Relaxed crystal structures

NiRh2 (Immm), relaxed in OFR2:
{"group": "Immm", "cell": {"a": 2.661, "b": 3.637, "c": 7.804}, "sites": [["Ni", "2a", 0, 0, 0], ["Rh", "4i", 0, 0, 0.3357]]}
